Relaxed point defects in LuHfN2 (R-3m)

Each is one defect in a periodic cell, named by the atoms that it adds and removes. Nearby atoms may have rearranged, and its site needn't be the most stable one. Unless it was free, the lattice is the bulk crystal's, which may come from another functional.

One N vacancy (Hf15Lu15N29), relaxed in r2SCAN:
59
Lattice="-4.882 -8.4559 0 4.882 -6.5768 -5.3524 8.1367 0.9395 5.3524" pbc="T T T"
Lu 4.881 -6.576 -5.336
N 1.636 -14.088 -3.943
N 0 -11.279 -3.942
N 3.252 -11.278 -3.937
N 1.629 -8.452 -3.941
N 4.879 -8.461 -3.942
N 3.25 -5.635 -3.938
Hf 3.241 -13.159 -2.668
Hf -1.625 -10.334 -2.675
Hf 1.633 -10.339 -2.671
Hf 4.885 -10.327 -2.674
Hf -0.003 -7.519 -2.671
Hf 3.21 -7.547 -2.706
Hf 6.553 -7.539 -2.705
Hf 1.632 -4.697 -2.679
Hf 4.884 -4.645 -2.707
N 1.628 -12.216 -1.412
N 4.877 -12.214 -1.419
N 0.004 -9.396 -1.409
N 3.26 -9.397 -1.413
N 6.513 -9.396 -1.413
N 1.622 -6.572 -1.412
N 8.145 -6.578 -1.417
N 3.249 -3.759 -1.418
Lu 3.252 -11.272 -0.009
Lu 6.509 -11.279 -0.005
Lu -1.629 -8.453 -0.002
Lu 1.637 -8.451 -0.007
Lu 4.883 -8.498 0.037
Lu 8.133 -8.456 0.005
Lu -3.255 -5.641 -0.001
Lu -0.004 -5.64 0
Lu 3.221 -5.62 0.037
Lu 6.545 -5.616 0.036
Lu 9.771 -5.634 -0.007
Lu -1.624 -2.818 -0.003
Lu 1.624 -2.814 -0.003
Lu 4.88 -2.825 -0.002
N 4.88 -10.334 1.412
N 0.001 -7.518 1.417
N 3.247 -7.52 1.42
N 6.506 -7.517 1.42
N 1.628 -4.699 1.41
N 4.886 -4.697 1.421
N 8.136 -4.697 1.415
N 3.252 -1.877 1.408
N 6.511 -1.877 1.419
Hf 3.25 -9.389 2.68
Hf 1.631 -6.581 2.681
Hf 4.886 -6.576 2.671
Hf 3.253 -3.759 2.678
Hf 6.502 -3.76 2.678
Hf 4.879 -0.935 2.677
N 4.881 -8.451 3.938
N 3.256 -5.642 3.936
N 6.508 -5.632 3.936
N 4.884 -2.813 3.939
N 8.134 -2.824 3.935
N 6.511 -0.003 3.943
